Relaxed structures from a DFT study of Al-Ti divacancy in Al2Ti (Cmmm)

They can include metastable forms and reference structures, such as a clean host or a free molecule. Learned potentials proposed many of the starting structures, and made any amorphous part.

A periodic cell (Al95Ti47), relaxed in r2SCAN:
142
Lattice="-7.8275 0 11.9742 -7.8275 0 -11.9742 7.8275 -12.0748 0" pbc="T T T"
Al -0.008 -12.063 -9.977
Al -1.96 -9.981 -9.977
Al -5.889 -2.08 -9.979
Al -1.958 -12.073 -7.979
Al 1.954 -12.071 -7.984
Ti -0.006 -10.18 -7.97
Ti -1.955 -7.935 -7.985
Al -3.9 -6.026 -8.007
Ti -5.874 -4.141 -7.979
Ti -7.834 -1.885 -7.981
Al -1.958 -9.997 -5.98
Al 1.962 -9.988 -5.989
Al -3.909 -8.127 -5.992
Al 0.004 -8.116 -5.994
Al -5.857 -6.048 -5.994
Al -1.949 -6.036 -6.004
Al -7.816 -3.958 -5.992
Al -3.903 -3.952 -6.007
Al -9.782 -2.088 -5.976
Al -5.866 -2.078 -5.993
Al -11.728 -0.013 -5.966
Al -7.838 -0.002 -5.973
Ti -3.898 -10.195 -3.973
Ti 0.003 -10.166 -3.998
Ti 3.902 -10.189 -3.978
Ti -5.865 -7.936 -3.985
Ti -1.951 -7.928 -4.005
Ti 1.965 -7.918 -3.981
Al -7.807 -6.042 -3.989
Al -3.9 -6.05 -4
Al -0.002 -6.037 -3.998
Ti -5.816 -4.158 -4.023
Ti -9.774 -4.127 -3.963
Ti -1.961 -4.145 -4.007
Ti -7.813 -1.923 -3.982
Ti -3.917 -1.891 -3.997
Al -5.879 -0.003 -3.975
Ti -11.718 -1.922 -3.943
Al -9.764 -0.05 -3.912
Al -7.737 -4.065 -2.068
Al -5.869 -9.998 -1.997
Al -1.946 -9.997 -1.989
Al 1.949 -10.003 -1.988
Al -7.828 -8.104 -1.991
Al -3.902 -8.125 -1.998
Al -0.001 -8.117 -2.001
Al 3.915 -8.105 -1.988
Al -5.848 -6.045 -1.993
Al -1.957 -6.038 -2.001
Al 1.964 -6.021 -1.987
Al -0.02 -3.955 -2.004
Al -11.761 -3.934 -1.965
Al -3.907 -3.946 -1.998
Al -5.926 -2.087 -1.952
Al -1.965 -2.078 -2.001
Al -11.683 -0.042 -1.965
Al -7.852 -0.029 -1.963
Al -3.929 -0.004 -1.987
Al -9.787 -5.954 -1.941
Ti -9.669 -2.185 -1.836
Al -5.892 -12.054 -0.013
Al 5.863 -12.063 -0.002
Ti -7.833 -10.168 -0.005
Ti -3.92 -10.169 0.006
Ti 0.006 -10.172 0.013
Ti 3.914 -10.168 -0.003
Ti -9.785 -7.898 -0.01
Ti -5.864 -7.931 0.004
Ti -1.95 -7.933 0.008
Ti 1.951 -7.938 0
Al -3.894 -6.055 0
Al -11.715 -5.957 0.004
Al -0.007 -6.047 0.002
Al -7.859 -5.944 0.001
Ti -5.821 -4.157 0.002
Ti -1.958 -4.151 0.004
Ti 1.898 -4.147 0.009
Ti -11.825 -1.893 0.014
Ti -3.906 -1.89 -0.004
Ti -0.016 -1.885 -0.001
Al -9.754 -0.066 -0.008
Al -5.915 -0.055 0.005
Al -9.763 -2.074 1.898
Al -3.921 -12.067 1.982
Al -5.88 -9.984 1.999
Al -1.948 -10.006 1.992
Al 1.956 -9.996 1.997
Al -7.837 -8.101 1.985
Al -3.906 -8.12 2.003
Al 0.002 -8.123 2.009
Al 3.92 -8.108 1.988
Al -9.787 -5.989 1.954
Al -5.861 -6.031 1.986
Al -1.956 -6.044 2.005
Al 1.957 -6.031 1.992
Al -11.734 -3.959 1.96
Al -7.826 -3.986 1.972
Al -0.013 -3.956 2.007
Al -3.909 -3.946 1.997
Al -5.894 -2.079 1.959
Al -1.959 -2.076 2
Al -7.825 -0.026 1.961
Al -3.925 -0.005 1.988
Ti -3.904 -10.183 3.978
Ti 0.001 -10.174 3.999
Ti 3.908 -10.197 3.991
Ti -5.878 -7.921 3.979
Ti -1.955 -7.927 4.01
Ti 1.972 -7.921 3.986
Al -7.829 -6.023 3.969
Al -3.912 -6.035 3.996
Al 0.002 -6.039 4
Ti -9.774 -4.126 3.964
Ti -5.86 -4.129 3.988
Ti -1.957 -4.145 3.992
Ti -11.742 -1.9 3.955
Ti -7.84 -1.903 3.96
Ti -3.906 -1.891 3.995
Al -9.78 -0.007 3.959
Al -5.879 -0.012 3.981
Al -3.913 -12.073 5.979
Al -1.961 -9.991 5.99
Al 1.965 -9.998 5.991
Al -3.917 -8.118 5.993
Al 0.007 -8.124 5.993
Al -5.873 -6.037 5.982
Al -1.953 -6.027 6.003
Al -3.914 -3.952 5.989
Al -7.829 -3.945 5.973
Al -9.79 -2.079 5.968
Al -5.865 -2.078 5.995
Al -7.829 -0.002 5.98
Al -1.963 -12.07 7.978
Ti 0.003 -10.185 7.978
Ti -1.958 -7.92 7.993
Al -3.914 -6.019 8.009
Ti -5.895 -4.146 7.97
Ti -7.841 -1.888 7.976
Al -5.862 -0.009 8.001
Al -0.014 -12.068 9.975
Al -1.96 -9.977 9.973
Al -5.897 -2.09 9.98

A periodic cell (Al95Ti47), relaxed in r2SCAN:
142
Lattice="-7.8275 0 11.9742 -7.8275 0 -11.9742 7.8275 -12.0748 0" pbc="T T T"
Al -0.004 -12.063 -9.976
Al -1.956 -9.99 -9.983
Al -5.881 -2.072 -9.973
Al -1.966 -12.071 -7.969
Al 1.957 -12.063 -7.983
Ti -0.017 -10.183 -7.965
Ti -1.962 -7.922 -8.002
Al -3.913 -6.027 -7.997
Ti -5.87 -4.138 -7.984
Ti -7.828 -1.883 -7.975
Al -0.012 -12.069 -5.975
Al -1.971 -10.003 -5.986
Al 1.962 -9.986 -5.995
Al -3.913 -8.123 -6
Al -0.01 -8.113 -6.003
Al -5.865 -6.037 -5.986
Al -1.955 -6.028 -6.003
Al -7.817 -3.951 -5.985
Al -3.907 -3.948 -5.997
Al -5.86 -2.073 -5.993
Al -11.738 -0.023 -5.959
Al -9.812 -2.069 -5.922
Al 1.956 -12.064 -3.98
Ti -3.906 -10.182 -3.988
Ti 0.004 -10.153 -4.008
Ti 3.904 -10.185 -3.977
Ti -5.856 -7.943 -3.987
Ti -1.961 -7.926 -4.004
Ti 1.948 -7.926 -4
Al -7.801 -6.048 -3.975
Al -3.908 -6.038 -3.993
Al -0.018 -6.04 -4
Ti -9.762 -4.16 -3.961
Ti -5.847 -4.146 -3.983
Ti -1.961 -4.143 -3.994
Ti -7.786 -1.903 -4.011
Ti -3.909 -1.886 -3.998
Al -9.817 -0.069 -3.957
Al -5.854 -10.01 -2
Al -1.957 -10.001 -1.997
Al 1.941 -10.009 -1.992
Al -7.819 -8.128 -1.995
Al -3.904 -8.118 -1.99
Al -0.01 -8.118 -2.003
Al 3.906 -8.127 -1.998
Al -9.784 -6.059 -1.996
Al -5.858 -6.04 -1.987
Al -1.957 -6.031 -1.996
Al 1.945 -6.039 -2.005
Al -11.747 -3.977 -1.987
Al -7.822 -3.977 -2.005
Al -3.909 -3.941 -1.988
Al -0.005 -3.941 -2.004
Ti -9.785 -2.097 -1.996
Al -5.904 -2.071 -1.972
Al -1.957 -2.075 -1.996
Al -11.71 -0.041 -2.006
Al -7.859 -0.04 -1.986
Al -3.924 -0.005 -1.987
Al -5.87 -12.064 -0.013
Al 5.87 -12.069 -0.004
Ti -7.818 -10.185 -0.015
Ti -3.917 -10.152 0.016
Ti -0.008 -10.181 -0.005
Ti 3.912 -10.179 0
Ti -9.781 -7.929 -0.003
Ti -5.862 -7.927 0.007
Ti -1.953 -7.925 0.011
Ti 1.943 -7.943 -0.005
Al -7.817 -6.021 -0.008
Al -3.897 -6.04 0.008
Al -0.005 -6.038 0
Al 3.888 -6.048 -0.017
Ti -9.807 -4.161 -0.031
Ti -5.849 -4.148 0.007
Ti -1.952 -4.143 0.002
Ti 1.935 -4.145 -0.008
Ti -11.783 -1.903 0.02
Ti -3.906 -1.889 0.002
Ti -0.004 -1.886 0.005
Al -9.753 -0.067 -0.035
Al -5.926 -0.063 -0.003
Al -9.757 -2.068 1.929
Al -3.901 -12.069 1.983
Al -5.875 -9.986 2.003
Al -1.942 -10.002 1.994
Al 1.943 -10.002 1.991
Al -7.825 -8.119 1.995
Al -3.904 -8.113 2.011
Al -0.001 -8.123 2.007
Al 3.905 -8.121 1.988
Al -9.795 -6.029 1.975
Al -5.855 -6.03 1.997
Al -1.958 -6.028 2.011
Al 1.951 -6.037 1.994
Al -11.751 -3.951 1.993
Al -7.821 -3.954 1.98
Al -3.909 -3.938 1.998
Al -0.006 -3.948 2.004
Al -5.891 -2.067 1.975
Al -1.954 -2.075 2.005
Al -7.831 -0.022 1.965
Al -3.925 -0.002 1.988
Al -1.948 -12.071 3.977
Ti -3.897 -10.182 3.973
Ti 0.01 -10.177 4.012
Ti 3.904 -10.178 3.97
Ti -5.871 -7.922 3.991
Ti -1.952 -7.922 4.01
Ti 1.957 -7.92 3.991
Al -7.827 -6.021 3.975
Al -3.914 -6.021 4.006
Al 0 -6.027 4.004
Ti -9.777 -4.124 3.957
Ti -5.87 -4.111 3.991
Ti -1.964 -4.124 4.024
Ti -11.741 -1.883 3.982
Ti -7.838 -1.885 3.986
Ti -3.903 -1.885 3.994
Al -5.871 -0.007 3.99
Al -3.91 -12.063 5.984
Al -1.957 -9.99 5.99
Al 1.971 -10.003 5.991
Al -3.916 -8.119 5.987
Al 0.009 -8.121 5.995
Al -5.886 -6.029 5.985
Al -1.945 -6.028 6.007
Al -3.92 -3.954 6.002
Al -7.832 -3.938 5.984
Al -9.787 -2.075 5.977
Al -5.85 -2.067 6.006
Al -7.816 -0.002 5.994
Al -1.955 -12.069 7.985
Ti 0.003 -10.179 7.982
Ti -1.959 -7.929 7.984
Al -3.924 -6.021 7.99
Ti -5.892 -4.148 7.976
Ti -7.835 -1.889 7.979
Al -5.815 -0.065 7.984
Al -1.957 -9.997 9.978
Al -5.837 -2.071 9.954
Al -7.817 -0.005 9.969

A periodic cell (Al95Ti47), relaxed in r2SCAN:
142
Lattice="-7.8275 0 11.9742 -7.8275 0 -11.9742 7.8275 -12.0748 0" pbc="T T T"
Al -1.958 -9.992 -9.97
Al -5.874 -2.073 -10
Al -7.824 -0.014 -9.987
Al -1.962 -12.063 -7.963
Ti 0.022 -10.192 -8.006
Ti -1.961 -7.94 -7.961
Al -3.914 -6.037 -7.983
Ti -5.866 -4.133 -8.006
Ti -7.848 -1.881 -7.961
Al -5.865 -0.011 -8.003
Al -0.003 -12.059 -5.979
Al -1.952 -10.001 -5.966
Al 1.963 -9.993 -5.999
Al -3.914 -8.134 -5.969
Al 0.01 -8.128 -5.989
Al -5.877 -6.035 -5.988
Al -1.95 -6.035 -5.988
Al -7.825 -3.955 -5.992
Al -3.914 -3.958 -5.997
Al -9.78 -2.066 -5.975
Al -5.869 -2.082 -5.997
Al -3.913 -12.008 -5.926
Al 1.967 -12.073 -3.995
Al -1.984 -12.012 -3.969
Ti 0.038 -10.174 -3.985
Ti 3.914 -10.18 -3.999
Ti -5.9 -7.925 -3.996
Ti -1.927 -7.925 -3.996
Ti 1.959 -7.93 -3.988
Al -3.914 -6.074 -3.994
Al -7.841 -6.027 -3.991
Al 0.014 -6.027 -3.991
Ti -5.865 -4.152 -3.993
Ti -1.962 -4.152 -3.993
Ti -9.784 -4.137 -3.973
Ti -11.741 -1.908 -4
Ti -7.798 -1.898 -4.004
Ti -3.914 -1.893 -4.004
Ti -3.914 -12.073 -1.997
Al -5.849 -10.032 -1.996
Al -1.978 -10.032 -1.996
Al 1.972 -9.995 -1.989
Al -3.913 -8.168 -2.016
Al -7.824 -8.138 -1.998
Al -0.002 -8.138 -1.998
Al 3.914 -8.119 -1.993
Al -9.779 -6.033 -1.987
Al -5.876 -6.04 -2.005
Al -1.951 -6.04 -2.005
Al 1.952 -6.033 -1.987
Al -3.914 -3.955 -2
Al -11.741 -3.906 -1.976
Al -7.83 -3.936 -1.994
Al 0.003 -3.936 -1.994
Al -5.855 -2.078 -2.003
Al -1.971 -2.078 -2.003
Al -9.806 -2.041 -1.996
Al -7.831 0.001 -1.996
Al -3.913 0.001 -1.996
Ti -7.856 -10.175 0.012
Ti -3.913 -10.165 0.007
Ti 0.029 -10.175 0.012
Ti 3.914 -10.181 0.012
Ti -9.789 -7.922 0.001
Ti -5.871 -7.937 -0.019
Ti -1.956 -7.937 -0.019
Ti 1.962 -7.922 0.001
Al -11.741 -5.999 0.002
Al -7.813 -6.047 -0.001
Al -3.913 -6.046 -0.016
Al -0.013 -6.047 -0.001
Ti -9.755 -4.149 0.004
Ti -5.869 -4.144 -0.005
Ti -1.958 -4.144 -0.005
Ti 1.928 -4.149 0.004
Ti -7.79 -1.9 -0.007
Ti -3.913 -1.894 0.007
Ti -0.037 -1.9 -0.007
Al -13.67 -0.062 -0.024
Al -9.812 -0.062 -0.024
Al -5.86 -0.001 0.003
Al -1.967 -0.001 0.003
Al -11.741 -0.065 1.934
Al -5.875 -10.007 1.983
Al -1.952 -10.007 1.983
Al 1.958 -9.992 2.005
Al -7.829 -8.118 2
Al -3.913 -8.121 1.995
Al 0.002 -8.118 2
Al 3.914 -8.116 2.005
Al -9.777 -6.039 1.996
Al -5.868 -6.04 1.992
Al -1.959 -6.04 1.992
Al 1.95 -6.039 1.996
Al -3.913 -3.956 1.997
Al -11.741 -3.94 1.976
Al -7.818 -3.946 1.997
Al -0.009 -3.946 1.997
Al -9.78 -2.073 1.974
Al -5.864 -2.081 2.007
Al -1.962 -2.081 2.007
Al -7.83 -0.014 1.987
Al -3.913 -0.002 2.006
Al 1.963 -12.063 4.011
Ti -3.913 -10.181 3.976
Ti -0.021 -10.192 3.968
Ti 3.914 -10.183 3.994
Ti -5.866 -7.926 3.987
Ti -1.961 -7.926 3.987
Ti 1.961 -7.94 4.014
Al -7.827 -6.037 3.991
Al -3.913 -6.037 3.991
Al 0 -6.037 3.991
Ti -9.788 -4.133 3.968
Ti -5.866 -4.147 3.995
Ti -1.961 -4.147 3.995
Ti -11.741 -1.891 3.988
Ti -7.806 -1.881 4.013
Ti -3.913 -1.892 4.006
Al -9.79 -0.011 3.971
Al -3.913 -12.072 5.976
Al 0.003 -12.059 5.995
Al -1.963 -9.993 5.975
Al 1.953 -10.001 6.008
Al -3.913 -8.118 5.985
Al -0.009 -8.128 5.985
Al -5.868 -6.033 5.99
Al -1.959 -6.033 5.99
Al -7.829 -3.955 5.982
Al -3.914 -3.952 5.987
Al -9.785 -2.082 5.977
Al -5.875 -2.067 5.999
Al -1.967 -12.073 7.979
Al 1.985 -12.012 8.006
Ti -0.038 -10.174 7.989
Ti -1.958 -7.93 7.987
Al -3.913 -6.027 7.998
Ti -5.871 -4.137 8.001
Ti -7.856 -1.898 7.97
Al -1.972 -9.996 9.985
Al -5.849 -2.041 9.979
Al -7.823 0.001 9.978
